Relaxed structures from a DFT study of randomly placed Al atoms on Sc sites in ScAl (Pm-3m); 6.1 per 100 lattice sites, or 12% of the Sc sites

They can include metastable forms, forms that only their symmetry keeps from distorting, and reference structures, such as a clean host or a free molecule. Many lattices were held, and may come from another functional. Learned potentials proposed many of the starting structures, and made any amorphous part.

A periodic cell (119 Al and 93 Sc atoms), relaxed in PBEsol with the lattice free:
212
Lattice="-0.2387 -13.8806 6.1186 3.3413 -6.9094 -12.2915 17.5137 3.7936 3.1073" pbc="T T T"
Al 4.759 -8.711 -10.755
Al 3.437 -13.464 -9.275
Al 6.671 -7.175 -9.301
Al 2.993 -7.023 -9.303
Al 3.18 -10.776 -9.196
Al 6.961 -9.903 -9.235
Al 14.132 -6.6 -9.203
Al 10.434 -6.385 -9.213
Al 20.428 -3.342 -9.131
Sc 8.612 -11.844 -7.82
Sc 4.706 -8.839 -7.825
Al 5.091 -15.266 -7.73
Sc 15.301 -8.762 -7.661
Sc 8.803 -8.4 -7.67
Sc 12.19 -8.17 -7.702
Sc 5.04 -5.28 -7.67
Sc 15.769 -4.634 -7.735
Sc 5.29 -12.088 -7.634
Sc 8.261 -5.31 -7.575
Sc 18.966 -5.289 -7.607
Sc 12.267 -4.833 -7.628
Al 6.213 -17.57 -6.321
Al 3.57 -17.189 -6.307
Al 13.628 -13.971 -6.17
Al 13.345 -10.363 -6.165
Al 10.64 -10.079 -6.168
Al 6.844 -10.019 -6.22
Al 6.528 -7.259 -6.195
Al 3.188 -6.932 -6.181
Al 14.201 -6.516 -6.171
Al 17.784 -2.952 -6.197
Al 9.785 -13.885 -6.1
Al 3.336 -13.552 -6.116
Al 3.064 -10.79 -6.136
Al 17.156 -10.443 -6.149
Al 16.934 -6.787 -6.147
Al 10.376 -6.475 -6.052
Al 6.843 -3.371 -6.061
Al 13.902 -2.937 -6.147
Al 7.152 -13.578 -6.006
Al 10.017 -3.702 -6.037
Sc 11.622 -15.573 -4.764
Sc 5.255 -15.288 -4.81
Sc 4.578 -19.304 -4.688
Al 8.246 -15.825 -4.653
Sc 8.708 -11.529 -4.658
Sc 2.042 -4.788 -4.668
Sc 19.443 -1.01 -4.75
Sc 8.074 -19.046 -4.646
Sc 12.152 -18.701 -4.574
Sc 15.72 -15.177 -4.602
Sc 5.2 -11.98 -4.568
Sc 15.185 -12.001 -4.633
Sc 19.352 -11.625 -4.607
Sc 4.723 -8.888 -4.618
Sc 15.396 -8.66 -4.566
Sc 18.715 -8.534 -4.605
Sc 8.629 -8.356 -4.569
Sc 12.262 -8.149 -4.619
Al 8.165 -5.45 -4.613
Sc 5.23 -5.209 -4.566
Sc 18.968 -5.073 -4.582
Sc 12.344 -4.93 -4.604
Sc 15.838 -4.575 -4.633
Sc 15.75 -1.403 -4.551
Sc 11.673 -1.882 -4.499
Sc 11.821 -12.199 -4.425
Al 9.838 -13.869 -3.248
Al 7.155 -13.523 -3.166
Al 10.343 -6.579 -3.153
Al 9.926 -3.762 -3.219
Al 9.933 -17.491 -3.116
Al 6.386 -17.327 -3.109
Al 3.651 -17.037 -3.105
Al 13.775 -16.776 -3.109
Al 13.518 -14.054 -3.124
Al 3.285 -13.673 -3.139
Al 17.295 -13.251 -3.062
Al 2.933 -10.801 -3.071
Al 3.377 -6.905 -3.072
Al 6.981 -3.361 -3.134
Al 3.849 -2.989 -3.121
Al 17.84 -2.809 -3.084
Al 17.474 -16.943 -3.017
Al 17.067 -10.538 -3.025
Al 13.432 -10.221 -2.968
Al 6.801 -10.121 -2.969
Al 10.703 -9.919 -2.976
Al 6.429 -7.273 -2.96
Al 17.072 -6.693 -3.033
Al 14.253 -6.385 -3.028
Al 13.866 -3.042 -2.993
Sc 11.595 -15.522 -1.619
Sc 5.236 -15.16 -1.589
Al 19.074 -14.942 -1.562
Sc 15.034 -12.148 -1.563
Sc 8.955 -11.718 -1.585
Sc 8.27 -5.43 -1.648
Sc 2.04 -4.881 -1.576
Sc 12.046 -4.826 -1.552
Sc 15.938 -4.513 -1.552
Sc 8.826 -1.566 -1.647
Sc 8.371 -15.618 -1.534
Sc 15.661 -15.224 -1.515
Al 11.928 -12.181 -1.497
Sc 5.077 -12.06 -1.503
Sc 19.235 -11.874 -1.529
Sc 1.594 -8.645 -1.509
Sc 15.458 -8.561 -1.501
Sc 18.648 -8.65 -1.509
Sc 8.63 -8.52 -1.453
Sc 12.345 -7.951 -1.528
Sc 19.066 -4.951 -1.511
Al 11.729 -1.928 -1.533
Sc 15.761 -1.416 -1.53
Sc 5.556 -1.346 -1.483
Sc 4.649 -8.978 -1.383
Sc 5.183 -5.065 -1.379
Sc 1.596 -1.802 -1.407
Al 13.869 -3.204 -0.057
Al 13.478 -0.166 -0.122
Al 10.643 0.219 -0.102
Al 3.654 -16.916 0.049
Al 13.367 -14.075 0.044
Al 7.189 -13.397 -0.007
Al 17.247 -13.332 -0.027
Al 16.965 -10.561 -0.007
Al 6.802 -10.221 0.008
Al 13.561 -10.179 -0.042
Al 10.73 -9.873 -0.047
Al 17.27 -6.647 0.002
Al 14.232 -6.27 -0.023
Al 7.121 -3.334 -0.045
Al 17.807 -2.749 0.006
Al 17.447 0.284 0.025
Al 7.271 0.543 -0.037
Al 3.272 -13.781 0.093
Al 10.095 -13.746 0.055
Al 2.841 -10.744 0.087
Al 6.405 -7.252 0.112
Al 3.538 -6.855 0.098
Al 10.276 -6.719 0.074
Al 9.909 -3.683 0.063
Al 3.736 -2.975 0.053
Al 3.419 -0.202 0.107
Sc 11.825 -1.891 1.44
Sc 12.343 2.099 1.36
Al 8.449 -15.445 1.542
Sc 5.477 -15.109 1.531
Al 1.188 -12.558 1.515
Sc 15.116 -12.206 1.497
Sc 5.051 -11.955 1.522
Sc 8.817 -11.612 1.521
Sc 15.549 -8.37 1.547
Sc 12.397 -8.118 1.541
Sc 12.049 -5.026 1.537
Sc 2.098 -4.814 1.547
Sc 15.99 -4.581 1.546
Sc 15.544 -1.481 1.526
Sc 8.741 -1.405 1.536
Sc 1.423 -15.494 1.557
Sc 11.973 -11.98 1.554
Sc 19.111 -11.772 1.562
Al 4.725 -9.014 1.597
Sc 1.779 -8.427 1.645
Sc 8.133 -5.437 1.571
Al 5.211 -4.842 1.55
Sc 5.638 -1.48 1.574
Sc 18.661 -8.716 1.667
Sc 8.514 -8.55 1.688
Sc 15.448 1.639 1.655
Al 3.275 -13.936 2.97
Al 13.844 -10.169 3.047
Al 3.683 -6.77 2.964
Al 13.254 -14.08 3.139
Al 10.304 -13.639 3.127
Al 17.232 -13.447 3.078
Al 7.148 -13.31 3.119
Al 2.863 -10.71 3.066
Al 16.832 -10.547 3.065
Al 10.685 -9.787 3.113
Al 6.414 -7.16 3.055
Al 10.324 -6.936 3.124
Al 14.183 -6.28 3.099
Al 9.961 -3.587 3.086
Al 13.841 -3.408 3.071
Al 17.743 -2.718 3.128
Al 13.514 -0.003 3.067
Al 17.439 0.058 3.109
Al 6.741 -10.344 3.152
Al 17.526 -6.61 3.198
Al 7.238 -3.282 3.178
Sc 1.237 -12.636 4.421
Sc 15.017 -12.236 4.629
Sc 4.883 -12.141 4.567
Al 12.047 -11.771 4.558
Sc 8.993 -11.583 4.621
Sc 4.689 -8.887 4.631
Al 8.374 -8.597 4.613
Sc 15.753 -8.337 4.647
Sc 12.555 -8.204 4.642
Sc 11.938 -5.095 4.616
Sc 16.001 -4.661 4.606
Sc 15.463 -1.537 4.595
Sc 8.4 -5.531 4.689
Al 6.67 -10.559 6.104
Al 10.58 -9.778 6.093
Al 17.654 -6.587 6.119
Al 16.813 -10.493 6.192
Al 14.062 -10.097 6.224
Al 14.109 -6.289 6.156
Sc 15.703 -8.111 7.81

A periodic cell (119 Al and 93 Sc atoms), relaxed in PBEsol with the lattice free:
212
Lattice="-3.2443 6.4122 -13.6403 3.4599 -12.7994 -6.8629 -16.9794 -3.2136 0.1873" pbc="T T T"
Sc -4.721 -4.625 -18.969
Sc -8.336 -8.177 -18.888
Sc -15.002 -8.03 -18.942
Sc -8.303 -4.849 -18.78
Sc -1.393 -4.795 -18.779
Sc -5.209 -8.005 -18.637
Sc -11.786 -7.946 -18.539
Sc -11.619 -4.814 -18.34
Al -6.306 -2.95 -17.359
Al -3.251 -6.442 -17.204
Al -3.365 -2.989 -17.058
Al -9.996 -9.626 -17.017
Al 0.431 -6.228 -17.027
Al -16.493 -3.133 -17.042
Al -16.525 -6.543 -16.895
Al -13.401 -3.041 -16.919
Al -13.608 -6.573 -16.798
Al -6.878 -6.58 -16.83
Al -9.825 -6.492 -16.792
Al -6.907 -9.521 -16.716
Al -13.681 -9.369 -16.714
Al -10.201 -2.834 -16.672
Sc -8.18 -4.437 -15.595
Sc -1.474 -8.035 -15.504
Sc -1.526 -4.777 -15.524
Sc -1.437 -1.558 -15.535
Sc -7.844 -1.341 -15.506
Al -8.088 1.624 -15.534
Sc -4.997 -4.7 -15.441
Sc -18.316 -1.644 -15.354
Sc -4.8 -8.013 -15.347
Sc -5.216 1.456 -15.298
Sc -11.786 -11.236 -15.157
Sc -11.847 -4.605 -15.156
Al -4.978 -1.552 -15.226
Sc -14.95 -1.444 -15.155
Sc -11.677 -7.96 -15.124
Sc -15.073 -4.836 -15.143
Sc -15.155 -11.078 -14.963
Al -8.693 -8.311 -15.021
Al -12.013 -1.494 -14.966
Al -15.107 -8.024 -14.83
Sc -12.121 1.436 -14.799
Al -6.835 -6.433 -13.869
Al -9.738 -6.142 -13.932
Al -9.847 -2.914 -13.876
Al -9.782 0.027 -13.851
Al -3.13 0.073 -13.89
Al -3.093 3.16 -13.912
Al -3.176 -3.154 -13.798
Al -9.893 3.052 -13.808
Al -6.662 -9.571 -13.729
Al -3.108 -6.425 -13.732
Al -3.094 -9.619 -13.567
Al -0.076 -6.419 -13.605
Al -6.691 -3.121 -13.567
Al -0.079 -9.576 -13.461
Al -16.938 -6.396 -13.525
Al -16.728 -3.189 -13.514
Al -16.686 0.06 -13.456
Al -16.617 3.004 -13.484
Al -6.927 3.143 -13.398
Al -13.233 -9.498 -13.266
Al -13.472 -6.381 -13.309
Al -6.928 0.282 -13.343
Al -10.352 -9.8 -13.239
Al -13.616 -3.166 -13.237
Al -13.809 2.955 -13.166
Al -13.85 0.16 -13.042
Al -11.397 -7.595 -12.21
Sc -4.876 -1.441 -12.241
Sc -4.925 -4.885 -12.131
Sc -11.627 -1.378 -12.089
Sc -4.795 1.723 -12.073
Sc -8.456 -7.964 -12.016
Sc -5.011 -8.044 -11.998
Sc -11.498 -4.708 -12.038
Sc -1.574 -1.555 -11.973
Sc -4.959 -11.229 -11.911
Sc -8.37 -4.767 -11.895
Sc -1.627 -4.759 -11.894
Al -11.721 1.609 -11.865
Sc -4.763 4.796 -11.943
Sc -15.121 -11.176 -11.766
Sc -8.327 -11.178 -11.796
Sc -15.334 -8.009 -11.809
Sc -18.489 -1.606 -11.831
Sc -8.468 -1.544 -11.826
Sc -18.546 1.589 -11.756
Sc -1.688 -7.991 -11.717
Sc -11.982 -11.553 -11.637
Sc -15.296 -4.854 -11.599
Sc -8.819 1.64 -11.612
Sc -1.664 -11.307 -11.528
Sc -15.351 -1.618 -11.54
Sc -15.552 1.557 -11.249
Al -6.49 -3.139 -10.462
Al -10.328 -9.459 -10.437
Al -13.165 -9.339 -10.419
Al -13.161 -6.446 -10.406
Al -6.584 0.14 -10.446
Al -6.655 3.176 -10.393
Al -13.256 -3.163 -10.337
Al -3.426 -3.16 -10.34
Al -3.271 0.048 -10.287
Al -9.959 -12.965 -10.187
Al 0.2 -9.566 -10.186
Al -6.577 -6.404 -10.243
Al -3.484 -6.424 -10.153
Al -13.362 0.001 -10.202
Al -3.117 3.123 -10.15
Al -6.6 -9.69 -10.143
Al -10.184 -6.378 -10.137
Al 0.044 -6.331 -10.118
Al -0.016 -3.18 -10.051
Al -10.22 -3.064 -10.079
Al -6.677 -12.667 -9.994
Al -3.462 -9.712 -9.968
Al -13.667 -13.072 -9.896
Al -10.321 -0.016 -9.924
Al -17.092 -3.215 -9.789
Al -17.204 -0.191 -9.699
Al -8.615 -11.068 -8.828
Sc -8.436 -8.086 -8.665
Sc -8.271 -4.665 -8.673
Sc -14.966 -11.033 -8.595
Sc -14.905 -7.922 -8.605
Sc -8.184 -1.526 -8.588
Sc -5.014 -1.545 -8.635
Sc 1.481 -11.429 -8.461
Sc -11.721 -11.192 -8.524
Al -1.446 -11.173 -8.46
Sc -1.647 -8.079 -8.45
Sc -14.985 -4.776 -8.512
Sc -1.807 -4.788 -8.472
Sc -5.007 -4.698 -8.454
Sc -5.019 1.549 -8.459
Sc -8.316 1.63 -8.49
Sc -11.647 -14.452 -8.431
Sc -5.122 -8.093 -8.362
Sc -11.859 -4.806 -8.376
Sc -1.867 -1.673 -8.389
Sc -15.062 -1.633 -8.434
Sc -11.745 -8.005 -8.303
Sc -11.94 -1.646 -8.27
Al -5.14 -11.17 -8.228
Sc -1.924 1.446 -8.227
Sc -12.017 1.58 -8.211
Al 0.319 -6.335 -7.087
Al 0.258 -3.249 -7.114
Al 0.386 -9.411 -6.969
Al -13.598 -12.812 -6.858
Al -9.831 -12.675 -6.894
Al -3.234 -12.684 -6.931
Al -7.02 -12.639 -6.859
Al -6.998 -9.814 -6.863
Al -9.881 -6.276 -6.925
Al -6.776 -6.313 -6.867
Al -16.801 -3.261 -6.859
Al -9.907 -3.14 -6.858
Al -9.877 -9.813 -6.803
Al -3.37 -9.608 -6.794
Al -10.004 -0.058 -6.828
Al -0.079 -13.019 -6.677
Al -3.476 -6.466 -6.669
Al -6.627 -3.085 -6.706
Al -16.941 -0.199 -6.726
Al -13.507 -9.596 -6.629
Al -13.538 -6.386 -6.573
Al -6.568 -0.098 -6.649
Al -13.562 -3.252 -6.495
Al -3.607 -3.079 -6.495
Al -3.634 -0.226 -6.451
Al -13.609 -0.109 -6.46
Al -1.375 -7.936 -5.505
Sc -1.492 -4.843 -5.35
Sc -1.349 -1.662 -5.319
Sc -11.584 -7.982 -5.188
Sc -8.387 -7.989 -5.181
Sc -11.695 -11.308 -5.119
Sc -11.599 -4.799 -5.069
Sc -1.676 1.509 -5.131
Sc -5.283 -8.042 -5.011
Sc 1.798 -7.962 -5.027
Sc -8.358 -4.81 -5.029
Sc -11.602 -1.625 -5.011
Sc -15.267 -8.006 -4.894
Sc -15.312 -4.888 -4.856
Sc -8.295 -1.586 -4.86
Sc -5.186 -4.81 -4.815
Sc -15.392 -1.781 -4.838
Al -5.37 -1.674 -4.682
Al -3.04 -6.562 -3.812
Al -3.177 -3.139 -3.666
Al -3.214 -0.31 -3.591
Al -13.306 -6.446 -3.472
Al -0.138 -6.464 -3.38
Al -13.375 -3.276 -3.442
Al -10.007 -6.46 -3.323
Al -0.105 -3.282 -3.252
Al -9.977 -3.337 -3.244
Al -6.97 -6.391 -3.016
Al -17.092 -3.313 -3.012
Al -6.948 0.193 -2.96
Al -7.024 -3.461 -2.93
Sc -5.022 -1.629 -1.843
Sc -14.98 -4.867 -1.688
Al -11.787 -4.889 -1.671
Sc -11.752 -1.845 -1.604
Sc -1.843 -1.768 -1.573
Sc -8.568 -1.551 -1.432
Al -16.917 -3.326 -0.045

A periodic cell (119 Al and 93 Sc atoms), relaxed in PBEsol with the lattice free:
212
Lattice="-0.0194 -6.7542 13.0429 -10.0937 10.1154 6.528 -13.4966 -10.1595 -3.2556" pbc="T T T"
Sc -11.749 -8.395 -1.818
Sc -15.116 -8.529 -1.452
Al -6.222 -2.989 -0.393
Al -9.888 -6.879 -0.157
Al -13.471 -6.635 -0.135
Al -10.083 -3.198 -0.03
Al -13.593 -10.332 0.172
Al -16.986 -7.092 0.201
Sc -5.189 -5.074 1.228
Sc -11.936 -8.414 1.504
Sc -8.151 -1.772 1.453
Al -14.979 -8.378 1.597
Sc -15.307 -5.273 1.594
Sc -11.745 -5.072 1.569
Sc -8.416 -5.089 1.558
Sc -15.195 -1.821 1.634
Sc -11.956 -1.806 1.603
Sc -18.598 -5.28 1.658
Sc -4.929 -1.664 1.717
Sc -5.135 1.588 1.72
Sc -1.819 -1.673 1.758
Al -13.571 -10.299 3.005
Al -20.498 -0.14 3.001
Al -13.457 -13.311 3.119
Al -16.901 -7.026 3.13
Al -10.108 -9.993 3.232
Al -6.641 -3.483 3.249
Al -10.068 -3.324 3.17
Al -10.087 -0.223 3.179
Al -16.864 0.01 3.181
Al -13.523 0.015 3.201
Al -10.013 3.265 3.248
Al -6.869 3.373 3.2
Al -10.177 -6.824 3.258
Al -13.433 -6.679 3.261
Al -6.589 -6.637 3.307
Al -13.577 -3.56 3.284
Al -3.557 -3.583 3.273
Al -16.932 -3.455 3.3
Al -20.169 -3.509 3.363
Al -6.561 -0.16 3.472
Al -3.485 0.105 3.572
Al -18.677 1.434 4.622
Sc -15.254 -11.78 4.741
Sc -15.114 -8.528 4.707
Sc -11.83 5.013 4.747
Sc -11.772 -11.754 4.797
Sc -18.596 -1.551 4.806
Sc -11.73 1.595 4.848
Al -15.117 4.936 4.765
Sc -11.903 -8.501 4.878
Sc -8.399 -8.421 4.947
Sc -18.504 -5.261 4.92
Sc -15.277 -5.193 4.891
Sc -11.743 -5.065 4.947
Sc -8.481 -5.123 4.904
Sc -11.858 -1.775 4.867
Sc -8.39 -1.77 4.868
Al -1.993 -1.834 4.875
Sc -21.888 -1.673 4.921
Sc -15.204 -1.666 4.879
Sc -8.348 1.545 4.905
Sc -15.173 1.764 4.858
Sc -8.51 5.07 4.884
Al -5.027 -1.982 5.04
Al -5.35 1.787 4.969
Sc -5.2 -4.969 5.189
Al -3.474 0.106 6.299
Al -17.082 3.213 6.293
Al -13.481 6.824 6.299
Al -20.078 -3.407 6.426
Al -16.955 -3.361 6.426
Al -6.635 -0.16 6.423
Al -16.932 0.128 6.416
Al -13.407 3.336 6.444
Al -13.421 -13.268 6.5
Al -13.518 -10.295 6.534
Al -16.921 -10.117 6.459
Al -16.838 -6.974 6.54
Al -13.568 -3.446 6.49
Al -10.199 -0.083 6.528
Al -13.462 0.01 6.516
Al -20.116 0.181 6.51
Al -10.108 3.314 6.501
Al -10.277 6.84 6.513
Al -10.197 -10.087 6.597
Al -10.203 -6.915 6.608
Al -13.548 -6.798 6.559
Al -10.058 -3.37 6.602
Al -6.913 3.413 6.596
Al -6.787 -6.825 6.66
Al -3.264 -3.603 6.7
Al -6.989 -3.393 6.684
Sc -5.033 -1.866 8.045
Sc -5.156 1.656 8.037
Sc -15.285 -5.054 8.126
Sc -1.211 -5.082 8.118
Sc -21.67 -1.661 8.098
Sc -15.216 -1.688 8.127
Sc -18.465 -1.598 8.139
Sc -15.166 1.713 8.106
Sc -11.784 5.061 8.146
Sc -15.309 -11.872 8.193
Sc -15.167 -8.599 8.208
Sc -18.575 -8.522 8.193
Sc -4.77 -8.19 8.197
Sc -18.532 -5.117 8.151
Sc -11.821 -5.089 8.18
Al -5.252 -5.016 8.206
Sc -11.872 -1.777 8.19
Sc -8.49 -1.603 8.213
Sc -8.469 1.578 8.179
Sc -8.539 5.142 8.197
Sc -11.791 -11.892 8.34
Sc -11.976 -8.569 8.259
Sc -8.423 -8.495 8.332
Sc -8.486 -5.209 8.252
Sc -18.423 1.735 8.281
Sc -11.834 1.735 8.255
Al -3.178 -6.308 9.603
Al -3.23 -3.524 9.604
Al -6.726 -6.901 9.845
Al -20.325 -6.806 9.76
Al -16.869 -6.813 9.758
Al -13.605 -6.719 9.767
Al -13.565 -3.423 9.824
Al -20.066 -3.33 9.834
Al -6.915 -3.346 9.795
Al -6.648 -0.097 9.772
Al -13.487 -0.036 9.838
Al -6.839 3.333 9.822
Al -13.632 3.579 9.809
Al -16.871 -10.216 9.933
Al -10.147 -10.011 9.933
Al -6.373 -9.822 9.867
Al -10.246 -6.954 9.866
Al -10.096 -3.4 9.857
Al -16.931 -3.344 9.85
Al -16.703 0.039 9.865
Al -10.299 -0.02 9.871
Al -10.016 3.338 9.901
Al -10.105 6.943 9.884
Al -13.61 -13.337 10.003
Al -9.837 -13.329 9.996
Al -13.729 -10.42 10.037
Al -4.601 -8.102 11.124
Sc -5.102 -5.036 11.225
Al -8.391 -8.458 11.417
Sc -18.58 -8.44 11.449
Sc -8.455 -5.343 11.441
Sc -15.279 -5.074 11.445
Sc -11.813 -5.137 11.421
Sc -1.378 -4.937 11.406
Sc -4.999 -1.781 11.393
Sc -11.703 5.166 11.374
Sc -8.353 5.238 11.434
Al -15.498 -12.105 11.544
Sc -11.63 -11.801 11.502
Sc -8.147 -11.401 11.476
Sc -12.076 -8.518 11.462
Sc -15.242 -8.421 11.474
Sc -18.588 -5.159 11.471
Sc -21.795 -4.968 11.546
Sc -8.505 -1.638 11.474
Sc -18.488 -1.53 11.456
Sc -8.408 1.495 11.452
Sc -15.045 1.751 11.52
Sc -11.85 -1.778 11.589
Sc -15.151 -1.704 11.55
Sc -11.886 1.79 11.579
Al -6.483 -6.926 12.814
Al -13.713 -10.397 12.947
Al -9.901 3.385 12.909
Al -16.907 -10.25 12.986
Al -10.181 -7.004 13.035
Al -3.326 -6.596 12.976
Al -3.327 -3.613 13.035
Al -10.041 -3.483 13.026
Al -6.837 -3.428 13.015
Al -13.583 -6.699 13.133
Al -13.518 -3.487 13.12
Al -16.985 -3.357 13.106
Al -20.145 -3.19 13.072
Al -20.423 -6.852 13.178
Al -16.919 -6.771 13.169
Al -6.67 -0.116 13.157
Al -10.383 0.012 13.208
Al -16.693 0.127 13.189
Al -13.359 3.705 13.16
Al -13.334 -0.025 13.285
Sc -11.711 -5.1 14.643
Sc -8.613 -1.664 14.65
Sc -18.616 -8.556 14.652
Sc -8.384 -5.275 14.652
Sc -18.78 -5.092 14.713
Sc -15.285 -5.021 14.691
Al -11.813 -1.94 14.701
Sc -4.958 -1.916 14.655
Sc -8.559 1.647 14.677
Al -11.742 2.003 14.672
Al -21.852 -4.788 14.759
Sc -15.126 -1.736 14.843
Sc -18.468 -1.535 14.769
Al -6.67 -0.179 16.148
Al -10.394 -0.009 16.093
Al -23.48 -6.888 16.177
Al -13.382 0.007 16.209
Al -13.433 -3.529 16.26
Al -17.084 -3.449 16.388
Al -9.778 3.433 16.506
Sc -11.814 1.836 17.699
Sc -8.438 1.305 17.841

A periodic cell (106 Al and 106 Sc atoms), relaxed in PBEsol with the lattice free:
212
Lattice="-0.0006 -13.4025 6.7005 3.3547 -6.7018 -13.4024 16.763 3.3503 3.3481" pbc="T T T"
Sc 5.03 -8.377 -11.728
Al 3.355 -10.052 -10.052
Al 6.707 -10.052 -10.052
Al 3.355 -6.701 -10.052
Al 6.707 -6.702 -10.052
Al 10.06 -6.702 -10.052
Al 13.413 -6.702 -10.053
Sc 5.03 -15.078 -8.378
Sc 5.03 -11.728 -8.378
Sc 8.383 -11.728 -8.378
Sc 5.03 -8.377 -8.377
Sc 8.383 -8.377 -8.378
Sc 11.735 -8.377 -8.379
Sc 15.088 -8.377 -8.379
Sc 5.03 -5.026 -8.377
Sc 8.383 -5.027 -8.378
Sc 11.735 -5.027 -8.378
Sc 15.088 -5.027 -8.379
Sc 18.441 -5.027 -8.379
Al 3.355 -16.753 -6.701
Al 6.708 -16.753 -6.702
Al 3.354 -13.403 -6.701
Al 6.707 -13.403 -6.702
Al 10.06 -13.403 -6.702
Al 13.412 -13.403 -6.703
Al 3.354 -10.052 -6.701
Al 6.707 -10.053 -6.702
Al 10.06 -10.052 -6.702
Al 13.413 -10.052 -6.703
Al 16.765 -10.052 -6.703
Al 3.354 -6.702 -6.701
Al 6.707 -6.702 -6.701
Al 10.06 -6.702 -6.702
Al 13.412 -6.702 -6.702
Al 16.765 -6.702 -6.703
Al 3.354 -3.351 -6.701
Al 6.707 -3.351 -6.701
Al 10.059 -3.351 -6.702
Al 13.412 -3.351 -6.702
Al 16.765 -3.351 -6.703
Sc 5.03 -18.429 -5.027
Sc 8.382 -18.429 -5.028
Sc 5.03 -15.078 -5.027
Sc 8.383 -15.078 -5.028
Sc 11.735 -15.079 -5.028
Sc 15.088 -15.079 -5.029
Sc 5.03 -11.728 -5.027
Sc 8.382 -11.728 -5.028
Sc 11.735 -11.728 -5.028
Sc 15.088 -11.728 -5.028
Sc 18.44 -11.728 -5.029
Sc 5.03 -8.377 -5.027
Sc 8.382 -8.377 -5.028
Sc 11.735 -8.377 -5.028
Sc 15.088 -8.377 -5.028
Sc 18.441 -8.377 -5.029
Sc 1.677 -5.026 -5.027
Sc 5.03 -5.026 -5.027
Sc 8.382 -5.026 -5.027
Sc 11.735 -5.026 -5.028
Sc 15.088 -5.027 -5.028
Sc 18.441 -5.027 -5.029
Sc 11.735 -1.676 -5.028
Sc 15.087 -1.676 -5.028
Sc 18.441 -1.676 -5.029
Al 3.354 -16.753 -3.351
Al 6.707 -16.753 -3.351
Al 10.059 -16.754 -3.352
Al 13.412 -16.754 -3.352
Al 16.765 -16.754 -3.353
Al 3.354 -13.403 -3.351
Al 6.707 -13.403 -3.351
Al 10.059 -13.403 -3.352
Al 13.412 -13.403 -3.352
Al 16.765 -13.403 -3.353
Al 3.354 -10.052 -3.351
Al 6.706 -10.052 -3.351
Al 10.059 -10.052 -3.352
Al 13.412 -10.052 -3.352
Al 16.765 -10.052 -3.352
Al 3.354 -6.702 -3.351
Al 6.706 -6.701 -3.351
Al 10.059 -6.702 -3.352
Al 13.411 -6.701 -3.352
Al 16.765 -6.702 -3.353
Al 3.354 -3.351 -3.351
Al 6.706 -3.351 -3.351
Al 10.059 -3.351 -3.351
Al 13.412 -3.351 -3.352
Al 16.765 -3.351 -3.353
Sc 5.029 -15.078 -1.677
Sc 8.382 -15.078 -1.677
Sc 11.735 -15.078 -1.678
Sc 15.087 -15.078 -1.678
Sc 18.44 -15.078 -1.679
Sc 1.677 -11.727 -1.676
Sc 5.029 -11.728 -1.677
Sc 8.382 -11.727 -1.677
Sc 11.735 -11.728 -1.678
Sc 15.087 -11.728 -1.678
Sc 18.44 -11.728 -1.678
Sc 1.676 -8.377 -1.676
Sc 5.029 -8.377 -1.676
Sc 8.382 -8.377 -1.677
Sc 11.734 -8.377 -1.678
Sc 15.087 -8.377 -1.678
Sc 18.44 -8.377 -1.678
Sc 1.677 -5.026 -1.676
Sc 5.029 -5.026 -1.676
Sc 8.382 -5.026 -1.677
Sc 11.734 -5.026 -1.677
Sc 15.087 -5.026 -1.678
Sc 18.44 -5.027 -1.678
Sc 1.676 -1.676 -1.676
Sc 5.029 -1.676 -1.676
Sc 8.381 -1.676 -1.677
Sc 11.735 -1.676 -1.677
Sc 15.087 -1.676 -1.678
Al 3.353 -13.403 0
Al 6.706 -13.403 -0.001
Al 10.059 -13.402 -0.001
Al 13.412 -13.403 -0.002
Al 16.764 -13.403 -0.002
Al 3.354 -10.052 0
Al 6.706 -10.052 0
Al 10.059 -10.052 -0.001
Al 13.412 -10.052 -0.002
Al 16.764 -10.052 -0.002
Al 3.353 -6.701 0
Al 6.706 -6.701 0
Al 10.059 -6.701 -0.001
Al 13.411 -6.701 -0.002
Al 16.764 -6.702 -0.002
Al 3.353 -3.351 0
Al 6.706 -3.351 0
Al 10.059 -3.351 -0.001
Al 13.411 -3.351 -0.002
Al 16.764 -3.351 -0.002
Al 0.001 0 0.001
Al 3.353 0 0
Al 6.706 0 -0.001
Al 10.059 0 -0.001
Al 13.412 0 -0.002
Al 16.764 -0.001 -0.002
Sc 1.676 -15.078 1.674
Sc 5.029 -15.078 1.674
Sc 8.382 -15.078 1.673
Sc 1.676 -11.727 1.674
Sc 5.028 -11.728 1.674
Sc 8.381 -11.728 1.673
Sc 11.734 -11.728 1.673
Sc 15.087 -11.727 1.672
Sc 18.439 -11.728 1.672
Sc 1.676 -8.377 1.674
Sc 5.029 -8.377 1.674
Sc 8.381 -8.377 1.673
Sc 11.734 -8.377 1.673
Sc 15.087 -8.377 1.672
Sc 1.676 -5.026 1.674
Sc 5.028 -5.026 1.674
Sc 8.382 -5.026 1.674
Sc 11.734 -5.026 1.673
Sc 15.087 -5.027 1.673
Sc 5.029 -1.676 1.674
Sc 8.381 -1.675 1.674
Sc 11.734 -1.675 1.673
Sc 15.086 -1.676 1.672
Sc 8.381 1.675 1.674
Sc 11.734 1.675 1.673
Sc 15.087 1.675 1.673
Al 6.706 -13.403 3.35
Al 10.058 -13.403 3.349
Al 13.411 -13.403 3.349
Al 16.764 -13.403 3.348
Al 3.353 -10.052 3.35
Al 6.706 -10.052 3.349
Al 10.058 -10.052 3.349
Al 13.411 -10.052 3.349
Al 16.764 -10.052 3.348
Al 6.706 -6.701 3.35
Al 10.058 -6.702 3.349
Al 13.411 -6.701 3.349
Al 16.764 -6.702 3.348
Al 6.706 -3.351 3.35
Al 10.059 -3.35 3.35
Al 13.411 -3.351 3.349
Al 16.764 -3.351 3.348
Al 13.411 0 3.349
Al 16.763 -0.001 3.348
Al 3.353 -13.403 3.35
Al 0 -6.701 3.351
Al 3.353 -6.701 3.35
Sc 1.676 -11.727 5.025
Sc 5.028 -11.727 5.024
Sc 8.381 -11.727 5.023
Sc 11.734 -11.727 5.023
Sc 15.087 -11.727 5.023
Sc 5.028 -8.377 5.024
Sc 8.381 -8.377 5.024
Sc 11.734 -8.377 5.023
Sc 15.086 -8.377 5.023
Sc 8.381 -5.026 5.024
Sc 11.734 -5.026 5.023
Sc 15.086 -5.026 5.023
Sc 15.086 -1.676 5.023
Al 6.705 -10.052 6.7
Al 10.058 -10.052 6.7
Al 13.411 -10.052 6.699
Al 16.763 -10.052 6.699
Al 13.41 -6.701 6.699
Al 16.763 -6.701 6.699
Sc 15.086 -8.377 8.373
